Relaxed structures: Pna21 MgSiN2(100) on Pn-3m Ag2O(110)

1 cell of MgSiN2(100) on 1 of Ag2O(110), with [001] along [001]; the film is strained by +3.8% and −4.9% in the plane and −0.6% along its normal. The learned potential PET-MAD placed the film on the substrate, for up to three pairs of terminations. DFT then relaxed up to 6 Å on each side of the interface, with the rest of the substrate held and the rest of the film rigid, and the same atoms of each slab alone.

The interface (28 Ag, 14 Mg, 28 N, 14 O and 14 Si atoms), relaxed in r2SCAN+rVV10:
98
Lattice="4.7286 0 0 0 6.6872 0 0 0 53.76" pbc="T T F"
Ag 2.149 0.013 6.992
O 0.094 0.017 7.661
O 2.53 3.36 7.748
Ag 3.848 1.828 7.937
Ag 3.861 4.883 7.925
Ag 1.35 3.36 9.407
Ag 1.008 0.007 9.572
O 2.38 0.013 11.139
Ag 3.593 1.687 11.109
O 0.085 3.356 11.054
Ag 3.591 5.024 11.116
Ag 1.182 0 12.791
Ag 1.182 3.344 12.791
O 0 0 14.463
Ag 3.546 1.672 14.463
O 2.364 3.344 14.463
Ag 3.546 5.015 14.463
Ag 1.182 0 16.135
Ag 1.182 3.344 16.135
O 2.364 0 17.806
Ag 3.546 1.672 17.806
O 0 3.344 17.806
Ag 3.546 5.015 17.806
Ag 1.182 0 19.478
Ag 1.182 3.344 19.478
O 0 0 21.15
Ag 3.546 1.672 21.15
O 2.364 3.344 21.15
Ag 3.546 5.015 21.15
Ag 1.182 0 22.822
Ag 1.182 3.344 22.822
Ag 3.615 4.776 24.188
O 2.577 0.011 24.304
Ag 3.755 1.691 24.506
O 0.358 3.244 24.756
Ag 1.012 6.237 25.591
O 4.007 5.539 26.53
Ag 1.019 2.41 26.726
Ag 3.294 0.54 27.473
Ag 3.377 3.829 27.529
Ag 1.054 5.413 28.146
O 2.556 2.159 28.563
N 0.293 5.529 30.11
Si 3.053 2.376 30.196
Mg 2.945 5.695 30.236
N 4.728 2.57 30.259
N 2.374 3.821 30.799
Mg 0.574 0.721 30.884
Si 0.662 4.015 30.888
N 2.645 0.909 31.056
N 0.281 4.212 32.618
Si 3.043 0.688 32.768
Mg 2.927 3.999 32.764
N 0.018 0.475 32.889
N 2.381 5.9 33.366
Mg 0.563 2.354 33.543
Si 0.672 5.683 33.49
N 2.645 2.128 33.691
N 0.282 5.478 35.202
Mg 2.932 5.712 35.348
Si 3.041 2.346 35.388
N 0.019 2.556 35.513
N 2.384 3.821 35.993
Si 0.677 4.03 36.117
Mg 0.569 0.664 36.155
N 2.647 0.898 36.302
N 0.282 4.241 37.817
Si 3.041 0.687 38.003
Mg 2.933 4.007 37.964
N 0.019 0.476 38.126
N 2.383 5.899 38.606
Si 0.676 5.689 38.73
Mg 0.567 2.368 38.771
N 2.646 2.133 38.917
N 0.282 5.478 40.431
Si 3.041 2.346 40.617
Mg 2.932 5.712 40.577
N 0.019 2.556 40.742
N 2.384 3.821 41.222
Si 0.677 4.03 41.346
Mg 0.569 0.664 41.384
N 2.647 0.898 41.531
N 0.288 4.247 43.058
Si 3.029 0.695 43.235
Mg 2.933 4.015 43.201
N 0.009 0.468 43.337
N 2.387 5.901 43.836
Mg 0.559 2.327 43.922
Si 0.691 5.714 43.935
N 2.661 2.156 44.119
N 0.284 5.502 45.679
Si 3.012 2.265 45.89
N 0.011 2.537 45.931
Mg 2.943 5.752 45.879
Si 0.794 3.969 46.183
N 2.408 3.828 46.409
Mg 0.606 0.72 46.703
N 2.676 0.851 46.735

The strained slab of Pna21 MgSiN2(100) alone (14 Mg, 28 N and 14 Si atoms), relaxed in r2SCAN+rVV10:
56
Lattice="4.7286 0 0 0 6.6872 0 0 0 30.24" pbc="T T F"
N 0.317 5.525 6.746
Mg 2.976 5.659 6.766
N 0.055 2.547 7.085
Si 3.171 2.406 7.308
N 2.386 3.841 7.546
Mg 0.588 0.622 7.601
Si 0.659 4.112 7.591
N 2.654 0.874 7.805
N 0.308 4.219 9.363
Si 3.064 0.663 9.545
N 0.033 0.473 9.643
Mg 2.938 4.054 9.55
N 2.385 5.909 10.149
Si 0.676 5.68 10.248
Mg 0.575 2.36 10.279
N 2.665 2.133 10.426
N 0.292 5.478 11.956
Si 3.051 2.346 12.142
Mg 2.942 5.712 12.101
N 0.029 2.556 12.267
N 2.394 3.821 12.747
Mg 0.579 0.664 12.909
Si 0.686 4.03 12.871
N 2.657 0.898 13.056
N 0.292 4.241 14.571
Mg 2.943 4.007 14.718
Si 3.05 0.687 14.757
N 0.029 0.476 14.88
N 2.393 5.899 15.36
Mg 0.577 2.368 15.525
Si 0.686 5.689 15.484
N 2.655 2.133 15.671
N 0.292 5.478 17.185
Mg 2.942 5.712 17.331
Si 3.051 2.346 17.371
N 0.029 2.556 17.496
N 2.394 3.821 17.976
Mg 0.579 0.664 18.138
Si 0.686 4.03 18.1
N 2.657 0.898 18.285
N 0.298 4.247 19.812
Si 3.039 0.695 19.988
Mg 2.943 4.015 19.955
N 0.019 0.468 20.091
N 2.397 5.901 20.59
Mg 0.569 2.327 20.676
Si 0.701 5.714 20.689
N 2.671 2.156 20.873
N 0.294 5.502 22.433
Si 3.022 2.265 22.644
Mg 2.953 5.752 22.633
N 0.021 2.537 22.685
Si 0.804 3.969 22.937
N 2.418 3.828 23.163
Mg 0.616 0.72 23.457
N 2.686 0.851 23.489
